Relaxed structures: P63/mmc Ti(10-10) on I4/mmm Ca4Bi2O(001)

5 cells of Ti(10-10) on 3 of Ca4Bi2O(001), with [0001] along [010]; the film is strained by +1.8% and −3.3% in the plane and +1.4% along its normal. The learned potential PET-MAD placed the film on the substrate, for up to three pairs of terminations. DFT then relaxed up to 6 Å on each side of the interface, with the rest of the substrate held and the rest of the film rigid, and the same atoms of each slab alone.

The interface (Bi18Ca36O9Ti50), relaxed in r2SCAN+rVV10:
113
Lattice="4.7218 0 0 0 14.1655 0 0 0 48" pbc="T T F"
Ca 4.719 0 6.502
Ca 4.719 4.722 6.502
Ca 4.719 9.444 6.502
Bi 2.355 2.361 6.645
Bi 2.355 7.083 6.645
Bi 2.355 11.805 6.645
Ca 2.358 -0.001 9.027
Ca 0 2.36 9.028
Ca 2.358 4.721 9.027
O 4.721 4.72 8.963
Ca 0 7.082 9.028
Ca 2.358 9.443 9.027
O 4.721 9.442 8.963
Ca 0 11.803 9.028
O 4.721 14.164 8.963
Bi 2.361 2.361 11.346
Bi 2.361 7.083 11.346
Bi 2.361 11.805 11.346
Ca 0 0 11.717
Ca 0 4.722 11.717
Ca 0 9.444 11.717
Ca 2.361 2.361 14.575
Ca 2.361 7.083 14.575
Ca 2.361 11.805 14.575
Bi 0 0 14.947
Bi 0 4.722 14.947
Bi 0 9.444 14.947
Ca 2.361 0 17.263
Ca 0 2.361 17.263
O 2.361 2.361 17.263
Ca 2.361 4.722 17.263
Ca 0 7.083 17.263
O 2.361 7.083 17.263
Ca 2.361 9.444 17.263
Ca 0 11.805 17.263
O 2.361 11.805 17.263
Bi 0 0 19.579
Bi 0 4.722 19.579
Bi 0 9.444 19.579
Ca 2.361 2.361 19.951
Ca 2.361 7.083 19.951
Ca 2.361 11.805 19.951
Ca 0 0 22.808
Ca 0 4.722 22.808
Ca 0 9.444 22.808
Bi 2.361 2.361 23.18
Bi 2.361 7.083 23.18
Bi 2.361 11.805 23.18
O 0 4.723 25.342
O 0 0.009 25.384
Ca 0 2.358 25.408
Ca 2.361 4.725 25.394
Ca 0 7.088 25.422
O 0 9.44 25.411
Ca 2.361 9.453 25.507
Ca 0.001 11.809 25.503
Ca 2.361 14.159 25.491
Bi 2.361 2.476 27.726
Bi 2.362 6.961 27.747
Bi 2.362 11.826 27.881
Ca 0.001 4.711 28.086
Ca 0.001 0.143 28.334
Ca 0.001 9.331 28.343
Ti 2.362 4.772 30.436
Ti 2.36 1.878 30.529
Ti 2.361 7.673 30.535
Ti 2.363 10.407 30.56
Ti 2.363 13.298 30.556
Ti 0.002 3.375 31.449
Ti 0.002 6.171 31.448
Ti 0.001 0.522 31.506
Ti 0 9.026 31.51
Ti 4.72 11.857 31.462
Ti 2.363 3.377 32.962
Ti 2.362 6.17 32.957
Ti 2.359 11.857 33
Ti 2.361 0.528 33.057
Ti 2.362 9.019 33.059
Ti 0.002 1.962 33.971
Ti 0.001 4.776 33.99
Ti 0.002 7.588 33.97
Ti 0.001 10.45 33.975
Ti 0 13.268 33.975
Ti 2.362 1.936 35.58
Ti 2.362 4.769 35.58
Ti 2.362 7.602 35.58
Ti 2.362 10.436 35.58
Ti 2.362 13.269 35.58
Ti 0.004 0.527 36.521
Ti 0.004 3.36 36.521
Ti 0.004 6.193 36.521
Ti 0.004 9.026 36.521
Ti 0.004 11.86 36.521
Ti 2.355 0.518 38.136
Ti 2.355 3.351 38.136
Ti 2.355 6.184 38.136
Ti 2.355 9.017 38.136
Ti 2.355 11.85 38.136
Ti 4.72 1.939 39.08
Ti 4.72 4.772 39.08
Ti 4.72 7.605 39.08
Ti 4.72 10.438 39.08
Ti 4.72 13.271 39.08
Ti 2.359 1.924 40.592
Ti 2.359 4.757 40.592
Ti 2.359 7.59 40.592
Ti 2.359 10.423 40.592
Ti 2.359 13.257 40.592
Ti 4.718 0.517 41.492
Ti 4.718 3.351 41.492
Ti 4.718 6.184 41.492
Ti 4.718 9.017 41.492
Ti 4.718 11.85 41.492

The strained slab of P63/mmc Ti(10-10) alone (Ti50), relaxed in r2SCAN+rVV10:
50
Lattice="4.7218 0 0 0 14.1655 0 0 0 24" pbc="T T F"
Ti 2.359 1.949 6.519
Ti 2.357 4.782 6.519
Ti 2.361 7.616 6.519
Ti 2.356 10.448 6.519
Ti 2.36 13.281 6.518
Ti 0.004 0.534 7.427
Ti 0.005 3.367 7.427
Ti 0.004 6.2 7.427
Ti 0.005 9.033 7.427
Ti 0.005 11.866 7.427
Ti 2.365 0.533 8.928
Ti 2.367 3.365 8.928
Ti 2.365 6.198 8.928
Ti 2.366 9.032 8.929
Ti 2.366 11.865 8.928
Ti 0.006 1.951 9.92
Ti 0.006 4.784 9.92
Ti 0.006 7.617 9.919
Ti 0.006 10.45 9.92
Ti 0.006 13.283 9.919
Ti 2.368 1.946 11.531
Ti 2.368 4.779 11.531
Ti 2.368 7.612 11.531
Ti 2.368 10.445 11.531
Ti 2.368 13.278 11.531
Ti 0.009 0.537 12.472
Ti 0.009 3.37 12.472
Ti 0.009 6.203 12.472
Ti 0.009 9.036 12.472
Ti 0.009 11.869 12.472
Ti 2.36 0.527 14.087
Ti 2.36 3.36 14.087
Ti 2.36 6.194 14.087
Ti 2.36 9.027 14.087
Ti 2.36 11.86 14.087
Ti 0.004 1.949 15.031
Ti 0.004 4.782 15.031
Ti 0.004 7.615 15.031
Ti 0.004 10.448 15.031
Ti 0.004 13.281 15.031
Ti 2.364 1.934 16.543
Ti 2.364 4.767 16.543
Ti 2.364 7.6 16.543
Ti 2.364 10.433 16.543
Ti 2.364 13.266 16.543
Ti 0.001 0.527 17.443
Ti 0.001 3.36 17.443
Ti 0.001 6.193 17.443
Ti 0.001 9.027 17.443
Ti 0.001 11.86 17.443
